Relaxed structures from a DFT study of one Al atom on free-standing monolayer GaSe with one Se vacancy in the upper face

They can include metastable forms and reference structures, such as a clean host or a free molecule. Learned potentials proposed many of the starting structures, and made any amorphous part.

A slab (AlGa32Se31, net moment 1 μB), relaxed in r2SCAN+rVV10:
64
Lattice="15.0029 0 0 -7.5014 12.9929 0 0 0 19" pbc="T T F"
Se -1.851 3.303 6.843
Se 1.847 3.3 6.846
Se 5.613 3.214 6.943
Se 9.387 3.214 6.943
Se 7.5 6.439 6.916
Se -3.743 6.497 6.913
Se 3.739 6.495 6.912
Se -0.002 6.569 6.918
Se -1.891 9.782 6.934
Se 1.888 9.782 6.934
Se 7.499 12.906 6.861
Se -3.784 12.988 6.948
Se 3.78 12.988 6.945
Se 7.5 0.015 7.001
Se 5.651 9.713 6.96
Se 9.349 9.715 6.96
Ga 1.802 1.121 7.986
Ga 13.197 1.124 7.982
Ga -0.002 4.393 8.045
Ga 5.579 1.062 8.123
Ga 9.421 1.062 8.122
Ga 3.725 4.324 8.053
Ga 7.5 4.286 8.094
Ga 11.274 4.325 8.052
Ga 5.632 7.533 8.078
Ga 9.367 7.535 8.078
Ga -1.892 7.617 8.083
Ga 1.889 7.617 8.083
Ga -3.79 10.813 8.103
Ga -0.001 10.824 8.113
Ga 3.787 10.813 8.102
Ga 7.499 10.796 8.203
Ga 1.477 1.266 10.394
Ga 13.52 1.272 10.389
Ga 7.5 4.249 10.527
Ga 3.721 4.322 10.486
Ga 11.277 4.325 10.485
Ga -0.002 4.477 10.49
Ga 5.626 7.478 10.502
Ga 9.372 7.481 10.502
Ga -1.906 7.65 10.517
Ga 1.903 7.649 10.517
Ga -3.847 10.821 10.529
Ga -0.001 10.842 10.541
Ga 3.845 10.82 10.527
Ga 5.51 1.064 10.56
Ga 9.49 1.064 10.56
Ga 7.499 10.782 10.692
Se 3.398 0.033 11.606
Se 11.607 0.032 11.605
Se 7.501 0.016 11.683
Se 5.575 3.223 11.689
Se 9.425 3.223 11.688
Se -1.825 3.335 11.662
Se 1.82 3.332 11.663
Se 7.5 6.404 11.678
Se -3.729 6.465 11.667
Se 3.724 6.463 11.667
Se -0.001 6.617 11.667
Se 5.594 9.583 11.7
Se 9.404 9.586 11.701
Se -1.916 9.816 11.689
Se 1.914 9.816 11.688
Al 7.484 12.799 12.157

A slab (AlGa32Se31, net moment 1 μB), relaxed in r2SCAN+rVV10:
64
Lattice="15.0029 0 0 -7.5014 12.9929 0 0 0 19" pbc="T T F"
Se -7.451 12.979 6.377
Se 1.877 3.311 6.531
Se -3.706 12.979 6.518
Se 9.39 3.231 6.639
Se 5.641 3.252 6.612
Se -0.024 6.493 6.61
Se 3.74 6.516 6.605
Se 7.503 6.483 6.622
Se -1.896 9.73 6.6
Se 1.837 9.739 6.595
Se 5.589 9.743 6.568
Se 9.368 9.714 6.587
Se 0.012 12.988 6.629
Se 13.149 3.199 6.659
Se 11.245 6.454 6.665
Se 3.783 12.991 6.692
Ga 1.887 1.095 7.598
Ga 7.486 10.885 7.643
Ga 3.747 4.337 7.738
Ga 5.624 7.595 7.735
Ga -3.77 10.838 7.726
Ga 13.268 0.998 7.789
Ga 5.612 1.075 7.751
Ga 9.384 1.069 7.799
Ga 0.011 4.33 7.779
Ga 7.514 4.319 7.785
Ga 11.28 4.276 7.815
Ga -1.885 7.577 7.784
Ga 1.845 7.579 7.763
Ga 9.371 7.574 7.785
Ga -0.031 10.815 7.772
Ga 3.716 10.794 7.762
Ga 1.673 1.189 10.048
Ga 14.053 0.772 10.11
Ga 7.336 11.069 10.098
Ga 5.528 1.087 10.186
Ga 9.312 1.092 10.23
Ga 11.323 4.203 10.245
Ga -0.002 4.326 10.217
Ga 3.758 4.346 10.17
Ga 7.521 4.317 10.219
Ga 5.627 7.54 10.169
Ga -1.915 7.586 10.214
Ga 1.822 7.575 10.198
Ga 9.339 7.609 10.216
Ga -0.079 10.819 10.206
Ga 3.648 10.795 10.189
Ga -3.846 10.874 10.155
Se 3.542 0.058 11.265
Se 13.252 3.013 11.293
Se 1.902 3.274 11.339
Se 5.615 3.252 11.345
Se 3.735 6.519 11.341
Se -1.985 9.771 11.348
Se 5.591 9.774 11.336
Se 9.218 9.88 11.273
Se 3.786 12.966 11.259
Se 9.385 3.228 11.413
Se -0.042 6.497 11.374
Se 7.482 6.498 11.375
Se 11.234 6.459 11.351
Se 1.792 9.726 11.376
Se -0.089 12.986 11.365
Al 5.934 12.312 12.623

A slab (AlGa32Se31, net moment 1 μB), relaxed in r2SCAN+rVV10:
64
Lattice="15.0029 0 0 -7.5014 12.9929 0 0 0 19" pbc="T T F"
Al 0.078 2.197 6.211
Se 7.441 12.96 7.813
Se -5.588 9.719 7.938
Se 5.612 9.715 7.945
Se 7.47 0.013 8.037
Se 11.225 0.011 7.965
Se 5.6 3.233 8.019
Se 9.356 3.249 8.002
Se -1.869 3.291 7.993
Se -3.743 6.502 8.002
Se 0.013 6.507 8.001
Se 3.743 6.477 8.028
Se 7.493 6.48 7.996
Se -1.863 9.751 7.995
Se 1.882 9.751 7.986
Se 1.842 3.212 8.142
Se -3.803 12.988 8.054
Ga 13.119 1.061 9.142
Ga 9.367 7.583 9.14
Ga 7.515 10.749 9.112
Ga 3.764 10.833 9.129
Ga 5.581 1.073 9.211
Ga 9.371 1.078 9.17
Ga 7.478 4.324 9.171
Ga -0.032 4.399 9.249
Ga 3.803 4.352 9.237
Ga 11.189 4.361 9.171
Ga -1.863 7.597 9.165
Ga 1.879 7.603 9.175
Ga 5.629 7.584 9.158
Ga -3.749 10.799 9.179
Ga 0.01 10.825 9.169
Ga 1.764 0.954 9.26
Ga 1.188 0.673 11.637
Ga 5.51 1.058 11.641
Ga 9.441 1.087 11.602
Ga 13.478 1.133 11.59
Ga 7.463 4.313 11.605
Ga 11.257 4.324 11.604
Ga -1.846 7.605 11.601
Ga 1.903 7.624 11.609
Ga 5.666 7.637 11.591
Ga 9.371 7.585 11.571
Ga -3.737 10.826 11.617
Ga 0.041 10.84 11.6
Ga 3.843 10.884 11.557
Ga 7.718 11.087 11.563
Ga 3.678 4.265 11.666
Ga 0.003 4.372 11.679
Se 7.505 0.015 12.733
Se 11.447 0.062 12.668
Se 1.781 3.097 12.695
Se 9.37 3.254 12.747
Se -3.741 6.508 12.72
Se 3.768 6.513 12.738
Se 7.505 6.493 12.739
Se 1.962 9.805 12.737
Se 5.777 9.881 12.657
Se -3.954 12.984 12.7
Se 5.595 3.229 12.789
Se -1.88 3.28 12.778
Se 0.03 6.556 12.786
Se -5.598 9.721 12.753
Se -1.836 9.764 12.76

A slab (AlGa32Se31, net moment 1 μB), relaxed in r2SCAN+rVV10:
64
Lattice="15.0029 0 0 -7.5014 12.9929 0 0 0 19" pbc="T T F"
Al 13.056 1.077 6.142
Se 7.408 12.986 7.914
Se 9.349 3.256 8.048
Se 7.492 6.479 8.045
Se -5.592 9.728 7.987
Se 5.608 9.699 7.987
Se -1.863 9.755 8.047
Se 1.884 9.757 8.037
Se 3.687 -0.001 8.113
Se 7.474 0.012 8.09
Se 11.252 0.024 8.097
Se 1.855 3.222 8.107
Se 5.595 3.233 8.071
Se -1.874 3.251 8.07
Se -3.74 6.493 8.057
Se 0.009 6.502 8.05
Se 3.741 6.469 8.074
Ga 7.5 10.777 9.142
Ga 9.329 1.118 9.241
Ga 7.463 4.326 9.222
Ga 11.209 4.339 9.219
Ga -1.861 7.594 9.214
Ga 1.881 7.593 9.215
Ga 5.621 7.565 9.207
Ga 9.368 7.586 9.186
Ga -3.753 10.804 9.231
Ga 0.008 10.824 9.224
Ga 3.777 10.776 9.204
Ga 1.774 1.048 9.285
Ga 5.574 1.079 9.256
Ga 3.734 4.312 9.258
Ga 0.028 4.367 9.261
Ga 13.156 1.089 9.35
Ga -1.846 7.604 11.646
Ga 1.909 7.619 11.648
Ga 5.663 7.634 11.641
Ga 9.37 7.589 11.617
Ga 3.85 10.879 11.635
Ga 7.722 11.084 11.592
Ga 1.236 0.702 11.676
Ga 5.519 1.065 11.687
Ga 9.446 1.093 11.676
Ga 3.682 4.265 11.688
Ga 7.464 4.312 11.657
Ga 11.257 4.324 11.652
Ga 0.01 4.356 11.702
Ga -3.732 10.822 11.666
Ga 0.043 10.838 11.655
Ga 13.526 1.124 11.782
Se 5.788 9.877 12.714
Se -3.941 12.985 12.746
Se 7.508 0.015 12.786
Se 11.436 0.054 12.751
Se 1.788 3.099 12.754
Se 5.593 3.234 12.836
Se 9.372 3.261 12.809
Se -3.743 6.511 12.765
Se 0.035 6.544 12.812
Se 3.769 6.509 12.783
Se 7.506 6.495 12.787
Se -5.601 9.727 12.799
Se -1.832 9.761 12.813
Se 1.961 9.797 12.789
Se -1.875 3.317 12.858

A slab (AlGa32Se31, net moment 1 μB), relaxed in r2SCAN+rVV10:
64
Lattice="15.0029 0 0 -7.5014 12.9929 0 0 0 19" pbc="T T F"
Al 13.082 1.104 6.186
Se 5.583 9.695 7.95
Se -7.48 12.962 7.854
Se 5.639 3.235 8.011
Se 9.391 3.223 8.028
Se 1.879 3.281 7.954
Se -0.021 6.488 8.01
Se 3.738 6.484 8.01
Se 7.505 6.465 8.011
Se 11.255 6.452 8.047
Se -1.891 9.736 8
Se 1.857 9.74 8.01
Se 9.371 9.711 7.974
Se -3.743 12.99 7.978
Se 0.024 12.988 8.049
Se 13.153 3.163 8.167
Se 3.821 12.987 8.158
Ga 1.881 1.113 9.125
Ga -3.774 10.823 9.145
Ga 7.465 10.774 9.12
Ga 5.615 1.069 9.175
Ga 9.365 1.096 9.245
Ga 3.756 4.317 9.156
Ga 7.506 4.31 9.185
Ga 11.218 4.311 9.247
Ga 0.075 4.356 9.221
Ga -1.884 7.582 9.186
Ga 1.858 7.571 9.169
Ga 5.625 7.554 9.155
Ga 9.369 7.569 9.174
Ga 3.753 10.725 9.217
Ga -0.022 10.807 9.186
Ga 13.279 0.973 9.404
Ga 1.552 1.141 11.584
Ga 5.558 1.076 11.608
Ga 3.746 4.313 11.589
Ga 7.535 4.293 11.619
Ga -1.91 7.604 11.617
Ga 1.843 7.582 11.604
Ga 5.624 7.565 11.587
Ga 9.334 7.616 11.607
Ga -0.052 10.82 11.616
Ga -3.849 10.866 11.571
Ga 7.278 11.048 11.58
Ga 9.481 1.043 11.677
Ga 11.322 4.239 11.679
Ga -0.007 4.336 11.661
Ga 3.732 10.805 11.657
Ga 13.871 0.634 11.751
Se 3.554 0.049 12.674
Se -1.777 3.087 12.728
Se 3.735 6.488 12.73
Se 9.222 9.861 12.674
Se -0.017 12.989 12.748
Se 3.933 12.963 12.728
Se 5.624 3.241 12.754
Se 9.403 3.216 12.814
Se 1.884 3.273 12.786
Se -0.034 6.524 12.774
Se 7.492 6.475 12.753
Se 11.231 6.491 12.751
Se 1.823 9.738 12.771
Se 5.596 9.696 12.783
Se -1.969 9.783 12.753

A slab (AlGa32Se31, net moment 1 μB), relaxed in r2SCAN+rVV10:
64
Lattice="15.0029 0 0 -7.5014 12.9929 0 0 0 19" pbc="T T F"
Al 5.565 11.959 6.21
Se -7.447 12.958 7.815
Se 3.78 0.007 7.947
Se 1.875 3.295 7.941
Se 7.52 0.006 8.027
Se 9.402 3.237 8.02
Se 5.643 3.251 7.996
Se -0.014 6.507 7.996
Se 3.74 6.502 8.004
Se 7.509 6.48 8.003
Se 11.256 6.465 8.037
Se -1.886 9.75 7.985
Se 5.583 9.728 7.989
Se 9.381 9.716 7.961
Se 1.858 9.753 8
Se -1.846 3.207 8.059
Se 3.798 12.986 8.141
Ga 1.934 1.136 9.117
Ga 3.751 4.322 9.142
Ga -3.764 10.839 9.129
Ga 7.523 10.827 9.139
Ga 5.619 1.086 9.158
Ga 9.332 1.12 9.235
Ga 7.518 4.316 9.172
Ga 11.281 4.301 9.213
Ga 0.023 4.351 9.183
Ga 5.63 7.51 9.172
Ga -1.881 7.593 9.169
Ga 1.852 7.584 9.166
Ga 9.382 7.579 9.17
Ga -0.024 10.822 9.174
Ga 3.706 10.768 9.246
Ga 13.294 1.052 9.263
Ga 13.825 0.699 11.64
Ga 1.535 1.145 11.568
Ga 5.554 1.091 11.591
Ga 11.33 4.248 11.643
Ga -0.008 4.35 11.62
Ga 3.747 4.325 11.572
Ga 7.534 4.309 11.606
Ga -1.909 7.614 11.601
Ga 1.837 7.595 11.601
Ga 5.628 7.589 11.605
Ga 9.339 7.635 11.602
Ga -0.053 10.832 11.608
Ga -3.848 10.882 11.557
Ga 7.282 11.105 11.587
Ga 9.47 1.057 11.665
Ga 3.713 10.813 11.676
Se 7.477 0.01 12.737
Se 3.553 0.065 12.656
Se -1.77 3.085 12.703
Se 5.625 3.255 12.74
Se 3.734 6.502 12.721
Se 7.498 6.489 12.748
Se 11.235 6.498 12.735
Se -1.971 9.795 12.737
Se 9.223 9.884 12.668
Se 3.931 12.99 12.695
Se 9.408 3.233 12.79
Se 1.88 3.289 12.756
Se -0.038 6.527 12.761
Se 1.809 9.745 12.785
Se 5.6 9.727 12.777

A slab (AlGa32Se31, net moment 1 μB), relaxed in r2SCAN+rVV10:
64
Lattice="15.0029 0 0 -7.5014 12.9929 0 0 0 19" pbc="T T F"
Se -5.587 9.68 6.992
Se -3.679 12.988 6.992
Se 1.863 3.335 7.065
Se 5.647 3.253 7.13
Se 3.725 6.512 7.105
Se 7.508 6.477 7.13
Se -1.89 9.749 7.136
Se 5.548 9.717 7.072
Se 1.847 9.757 7.145
Se -7.414 12.945 7.106
Se 7.535 0.009 7.175
Se 9.416 3.226 7.178
Se -0.028 6.507 7.151
Se 11.261 6.456 7.179
Se 3.782 12.978 7.235
Se -1.84 3.212 7.268
Ga 2.001 1.139 8.156
Ga 7.521 10.696 8.163
Ga -3.798 10.851 8.211
Al 13.247 0.993 8.271
Ga 5.616 1.076 8.274
Ga 7.524 4.319 8.303
Ga 3.756 4.35 8.253
Ga -1.888 7.595 8.315
Ga 1.853 7.592 8.285
Ga 5.613 7.566 8.254
Ga 9.378 7.589 8.275
Ga -0.022 10.826 8.31
Ga 9.395 1.079 8.363
Ga 11.263 4.312 8.372
Ga 0.043 4.36 8.368
Ga 3.742 10.785 8.359
Ga 1.841 1.396 10.552
Ga 7.221 10.719 10.56
Ga -3.918 10.922 10.648
Ga 5.659 12.681 10.602
Ga 5.524 1.095 10.712
Ga -0.645 1.702 10.664
Ga 7.553 4.302 10.734
Ga 3.797 4.389 10.686
Ga 5.599 7.513 10.685
Ga 1.83 7.604 10.721
Ga -1.94 7.653 10.743
Ga 9.317 7.661 10.715
Ga -0.1 10.844 10.739
Ga 9.384 1.044 10.789
Ga 11.288 4.338 10.798
Ga 0.061 4.521 10.813
Ga 3.604 10.681 10.803
Se 3.534 0.089 11.816
Se -2.045 9.841 11.849
Se 9.192 9.887 11.822
Se 7.412 0.019 11.883
Se 9.415 3.222 11.937
Se 5.636 3.263 11.857
Se 1.968 3.411 11.941
Se 3.723 6.514 11.868
Se 7.494 6.482 11.859
Se 11.191 6.561 11.888
Se 5.526 9.591 11.927
Se 1.716 9.701 11.95
Se -1.777 3.399 12.008
Se -0.041 6.65 11.951
Se 3.663 12.837 11.999

A slab (AlGa32Se31, net moment 1 μB), relaxed in r2SCAN+rVV10:
64
Lattice="15.0029 0 0 -7.5014 12.9929 0 0 0 19" pbc="T T F"
Se -1.878 3.32 7.006
Se -5.566 9.707 7.004
Se 5.569 9.698 7.004
Se 3.682 12.969 7.005
Se 5.599 3.234 7.137
Se 9.375 3.244 7.125
Se 1.846 3.263 7.105
Se -3.743 6.501 7.084
Se 3.731 6.472 7.101
Se 7.496 6.498 7.124
Se 1.882 9.75 7.142
Se -3.754 12.962 7.104
Se -0.031 12.99 7.102
Se 0.002 6.486 7.154
Se -1.885 9.753 7.154
Se 7.425 12.949 7.913
Ga 11.268 4.353 8.249
Ga 9.403 7.584 8.248
Ga 5.614 1.062 8.287
Ga 9.357 1.054 8.251
Ga -0.037 4.308 8.302
Ga 3.726 4.333 8.287
Ga 7.492 4.327 8.266
Ga -1.884 7.575 8.281
Ga 1.883 7.579 8.283
Ga 5.59 7.578 8.25
Ga -3.791 10.808 8.3
Ga 0.002 10.836 8.282
Ga 3.787 10.849 8.257
Ga 2.054 1.187 8.357
Ga 12.731 1.315 8.364
Ga 7.504 10.366 8.363
Al 7.489 12.987 10.452
Ga 5.644 1.071 10.725
Ga 9.392 1.068 10.692
Ga 7.499 4.331 10.688
Ga 3.749 4.356 10.726
Ga 11.266 4.356 10.691
Ga -1.88 7.578 10.708
Ga 1.898 7.59 10.707
Ga 5.619 7.601 10.692
Ga 9.404 7.581 10.69
Ga 0.019 10.844 10.706
Ga 3.817 10.867 10.711
Ga 2.131 1.234 10.813
Ga 12.963 1.279 10.797
Ga -0.021 4.316 10.755
Ga 7.586 10.589 10.796
Ga -3.776 10.819 10.753
Se 9.383 3.251 11.821
Se 7.505 6.502 11.821
Se 1.911 9.767 11.833
Se 7.517 0.007 11.877
Se 11.21 0.007 11.938
Se 5.627 3.251 11.858
Se -3.749 6.499 11.864
Se 0.013 6.516 11.853
Se 3.763 6.509 11.877
Se -1.854 9.749 11.852
Se 5.609 9.706 11.938
Se 1.891 3.328 11.982
Se -1.92 3.373 11.996
Se -5.542 9.645 11.995
Se -3.677 12.969 11.981

A slab (AlGa32Se31, net moment 1 μB), relaxed in r2SCAN+rVV10:
64
Lattice="15.0029 0 0 -7.5014 12.9929 0 0 0 19" pbc="T T F"
Se 7.506 0.02 7.127
Se 11.237 0.007 7.066
Se -1.851 3.307 7.056
Se 1.882 3.277 7.122
Se 5.636 3.255 7.142
Se 9.4 3.263 7.126
Se -3.717 6.517 7.106
Se 3.769 6.492 7.127
Se 7.525 6.511 7.126
Se -5.565 9.738 7.053
Se 5.623 9.729 7.064
Se 1.907 9.764 7.142
Se -3.724 12.986 7.122
Se 0.031 6.509 7.151
Se -1.85 9.766 7.15
Se 7.464 12.972 7.333
Al 1.913 1.106 8.174
Ga 5.643 1.095 8.305
Ga 9.396 1.088 8.273
Ga 12.994 1.195 8.309
Ga -0.008 4.338 8.302
Ga 3.768 4.342 8.305
Ga 7.524 4.345 8.28
Ga 11.287 4.356 8.263
Ga -1.853 7.593 8.289
Ga 1.911 7.596 8.292
Ga 5.639 7.595 8.273
Ga 9.415 7.599 8.262
Ga 7.531 10.654 8.308
Ga -3.75 10.819 8.3
Ga 0.032 10.852 8.292
Ga 3.801 10.857 8.27
Ga 5.67 1.09 10.74
Ga 9.41 1.096 10.708
Ga 2.13 1.232 10.667
Ga 13.04 1.274 10.74
Ga 0.019 4.345 10.746
Ga 7.526 4.346 10.707
Ga 3.778 4.367 10.74
Ga 11.278 4.378 10.698
Ga -1.846 7.598 10.718
Ga 1.923 7.61 10.719
Ga 5.653 7.603 10.709
Ga 9.429 7.581 10.698
Ga 7.622 10.659 10.739
Ga -3.731 10.839 10.745
Ga 0.049 10.856 10.719
Ga 3.833 10.876 10.712
Ga 0.017 0.012 11.102
Se 9.407 3.272 11.849
Se 7.536 6.513 11.849
Se 3.812 0.007 11.937
Se 7.544 0.02 11.89
Se 11.263 0.036 11.902
Se 1.912 3.301 11.939
Se 5.654 3.266 11.878
Se -1.89 3.373 11.947
Se -3.718 6.517 11.874
Se 0.043 6.53 11.868
Se 3.788 6.525 11.89
Se -5.528 9.673 11.946
Se 5.662 9.737 11.903
Se -1.827 9.767 11.868
Se 1.94 9.784 11.856

A slab (AlGa32Se31, net moment 1 μB), relaxed in r2SCAN+rVV10:
64
Lattice="15.0029 0 0 -7.5014 12.9929 0 0 0 19" pbc="T T F"
Se 7.503 12.96 6.533
Se 3.775 0.009 6.709
Se 11.3 0.021 6.729
Se 5.647 3.25 6.74
Se 9.409 3.248 6.737
Se -1.836 3.298 6.678
Se 1.883 3.314 6.662
Se -3.718 6.514 6.722
Se 3.77 6.511 6.729
Se 7.527 6.479 6.72
Se 0.026 6.559 6.715
Se -5.601 9.737 6.707
Se 5.653 9.739 6.715
Se -1.851 9.782 6.718
Se 1.904 9.784 6.716
Se 7.528 0.034 6.783
Al 1.822 1.098 7.637
Ga 13.218 1.113 7.826
Ga 7.531 10.859 7.849
Ga 5.624 1.097 7.915
Ga 9.442 1.09 7.91
Ga 3.766 4.341 7.877
Ga 7.532 4.323 7.895
Ga 11.294 4.342 7.87
Ga 0.013 4.392 7.865
Ga -1.854 7.622 7.881
Ga 1.905 7.625 7.882
Ga 5.659 7.579 7.874
Ga 9.398 7.576 7.871
Ga -3.742 10.828 7.876
Ga 0.028 10.842 7.898
Ga 3.79 10.842 7.876
Ga 1.54 1.151 10.122
Ga 13.641 1.099 10.242
Ga 9.509 1.093 10.346
Ga 3.744 4.326 10.31
Ga 7.53 4.297 10.329
Ga 11.309 4.327 10.301
Ga 0.025 4.431 10.304
Ga -1.862 7.644 10.316
Ga 1.914 7.648 10.316
Ga 5.666 7.554 10.302
Ga 9.393 7.554 10.3
Ga -3.778 10.858 10.304
Ga 0.029 10.857 10.328
Ga 3.83 10.859 10.303
Ga 7.531 10.939 10.314
Ga 5.555 1.089 10.352
Se 3.489 0.049 11.388
Se 11.562 0.046 11.39
Se 1.843 3.249 11.435
Se -1.795 3.267 11.432
Se 5.677 9.73 11.443
Se 9.382 9.728 11.442
Se 7.53 0.033 11.466
Se 5.618 3.252 11.49
Se 9.438 3.252 11.491
Se -3.713 6.504 11.462
Se 3.764 6.503 11.463
Se 7.529 6.468 11.475
Se 0.028 6.586 11.472
Se -1.879 9.815 11.476
Se 1.933 9.815 11.48
Ga 7.47 12.739 12.467

A slab (AlGa32Se31, net moment 1 μB), relaxed in r2SCAN+rVV10:
64
Lattice="15.0029 0 0 -7.5014 12.9929 0 0 0 19" pbc="T T F"
Se 7.36 12.909 6.803
Se 5.511 9.637 6.864
Se 3.604 12.95 6.873
Se -1.84 3.323 7.021
Se -5.543 9.736 7.013
Se 7.402 0.016 7.139
Se 9.378 3.263 7.072
Se 3.712 6.403 7.14
Se -3.733 6.506 7.069
Se 0.004 6.46 7.149
Se 7.514 6.491 7.072
Se 1.81 9.708 7.063
Se -1.905 9.767 7.147
Se 5.604 3.238 7.183
Se 3.657 0.041 7.256
Se 1.862 3.146 7.259
Ga 12.994 1.066 7.979
Ga 7.417 10.71 7.976
Ga 3.729 10.814 8.099
Al 1.59 0.916 8.235
Ga 9.357 1.074 8.184
Ga 11.277 4.339 8.214
Ga 5.607 7.569 8.182
Ga 9.397 7.598 8.212
Ga 0.007 4.301 8.339
Ga 7.519 4.342 8.259
Ga -1.876 7.579 8.265
Ga 1.869 7.568 8.271
Ga -3.776 10.849 8.333
Ga -0.014 10.83 8.27
Ga 5.577 1.101 8.38
Ga 3.74 4.28 8.381
Ga 0.432 0.246 10.397
Ga 13.131 1.111 10.419
Ga 7.524 10.818 10.412
Ga 3.797 10.854 10.542
Ga 9.471 1.098 10.614
Ga 11.318 4.352 10.649
Ga 9.428 7.629 10.646
Ga 5.686 7.659 10.612
Ga 7.572 4.373 10.686
Ga -1.843 7.601 10.691
Ga 1.912 7.607 10.697
Ga 0.04 10.849 10.696
Ga 5.726 1.133 10.809
Ga 0.074 4.324 10.785
Ga 3.843 4.397 10.811
Ga -3.726 10.899 10.779
Se 11.381 0.013 11.711
Se 5.701 9.852 11.713
Se 7.65 0.027 11.845
Ga 2.007 1.171 11.82
Se 13.166 3.173 11.789
Se 9.454 3.257 11.8
Se -3.721 6.515 11.829
Se 3.848 6.617 11.845
Se 7.547 6.562 11.796
Se 1.955 9.794 11.799
Se 9.328 9.818 11.785
Se 5.737 3.314 11.931
Se 0.027 6.537 11.866
Se -1.832 9.754 11.863
Se 1.997 3.568 12.197
Se -3.423 12.945 12.187

A slab (AlGa32Se31, net moment 1 μB), relaxed in r2SCAN+rVV10:
64
Lattice="15.0029 0 0 -7.5014 12.9929 0 0 0 19" pbc="T T F"
Se 14.238 0.57 6.259
Se 1.901 3.347 7.741
Se 9.356 3.255 7.843
Se -1.924 3.484 7.76
Se 0.01 6.583 7.827
Se 5.648 9.701 7.82
Se 1.878 9.762 7.837
Se 3.62 12.969 7.806
Se 7.47 0.013 7.879
Se 5.613 3.235 7.897
Se -3.764 6.53 7.866
Se 3.766 6.522 7.893
Se 7.504 6.474 7.94
Se 9.418 9.641 7.863
Se -1.883 9.775 7.882
Se -3.752 12.986 7.873
Al -7.076 12.832 7.996
Ga 13.142 1.169 8.467
Ga 0.03 4.409 8.948
Ga 9.345 1.099 9.022
Ga 3.734 4.349 9.02
Ga 11.206 4.378 9.008
Ga -1.879 7.601 9.019
Ga 1.88 7.621 9.02
Ga 7.533 10.68 9.031
Ga -3.775 10.809 9.043
Ga 0.013 10.839 9.024
Ga 3.781 10.809 8.972
Ga 5.617 1.072 9.06
Ga 2.094 1.343 9.118
Ga 7.502 4.29 9.057
Ga 9.395 7.539 9.082
Ga 5.631 7.592 9.057
Ga 13.701 0.991 11.022
Ga 9.473 1.074 11.438
Ga 11.263 4.284 11.417
Ga 0.039 4.407 11.383
Ga 7.512 10.253 11.385
Ga 3.82 10.812 11.396
Ga 5.53 1.046 11.494
Ga 1.444 1.072 11.47
Ga 7.513 4.244 11.49
Ga 3.704 4.27 11.454
Ga 5.618 7.514 11.496
Ga 9.411 7.489 11.52
Ga -1.876 7.605 11.452
Ga 1.886 7.622 11.454
Ga -3.806 10.826 11.474
Ga 0.016 10.844 11.454
Se 11.607 0.053 12.29
Se -1.79 3.12 12.33
Se 3.51 0.008 12.559
Se 7.525 0.008 12.599
Se 5.589 3.211 12.634
Se 9.427 3.204 12.648
Se 1.806 3.257 12.626
Se -3.693 6.433 12.638
Se 7.503 6.421 12.646
Se 0.005 6.54 12.601
Se 3.723 6.459 12.615
Se -1.887 9.781 12.608
Se 1.922 9.799 12.604
Se 5.605 9.695 12.719
Se 9.404 9.671 12.741

A slab (AlGa32Se31, net moment 1 μB), relaxed in r2SCAN+rVV10:
64
Lattice="15.0029 0 0 -7.5014 12.9929 0 0 0 19" pbc="T T F"
Se -5.595 9.712 7.05
Se 7.499 0.002 7.126
Se 5.615 3.237 7.129
Se 9.384 3.237 7.129
Se -1.861 3.26 7.106
Se 1.857 3.259 7.108
Se -3.74 6.483 7.105
Se -0.002 6.496 7.146
Se 3.736 6.482 7.106
Se 7.499 6.486 7.115
Se 5.592 9.711 7.05
Se -1.881 9.751 7.141
Se 1.878 9.751 7.141
Se -3.747 12.98 7.117
Se 3.742 12.98 7.115
Se 7.498 12.938 7.345
Ga 1.933 1.119 8.308
Ga 5.62 1.071 8.287
Ga 9.379 1.071 8.286
Ga 13.061 1.122 8.308
Ga -0.003 4.328 8.301
Ga 3.736 4.329 8.275
Ga 7.499 4.323 8.272
Ga 11.264 4.329 8.274
Ga -1.886 7.58 8.283
Ga 1.882 7.58 8.283
Ga 5.611 7.575 8.254
Ga 9.388 7.575 8.253
Ga 7.499 10.614 8.324
Ga -3.783 10.816 8.281
Ga -0.002 10.833 8.288
Ga 3.779 10.817 8.28
Ga 5.63 1.08 10.72
Ga 9.37 1.08 10.72
Ga 2.026 1.275 10.747
Ga 12.976 1.276 10.747
Ga 7.499 4.325 10.7
Ga -0.002 4.358 10.743
Ga 3.76 4.367 10.708
Ga 11.24 4.367 10.707
Ga -1.891 7.595 10.712
Ga 1.887 7.595 10.712
Ga 5.61 7.562 10.689
Ga 9.39 7.562 10.688
Ga -3.793 10.83 10.722
Ga -0.001 10.841 10.714
Ga 3.79 10.831 10.721
Ga 7.502 10.612 10.758
Al 7.498 12.954 11.214
Se 7.5 6.489 11.838
Se 3.762 0.005 11.914
Se 7.5 0.005 11.888
Se 11.238 0.006 11.913
Se 5.622 3.252 11.863
Se 9.378 3.252 11.862
Se 1.904 3.36 11.95
Se -3.754 6.503 11.876
Se -0.001 6.536 11.869
Se 3.75 6.504 11.877
Se 5.582 9.656 11.923
Se 9.419 9.654 11.924
Se -1.887 9.766 11.859
Se 1.885 9.766 11.859
Se -1.908 3.361 11.95
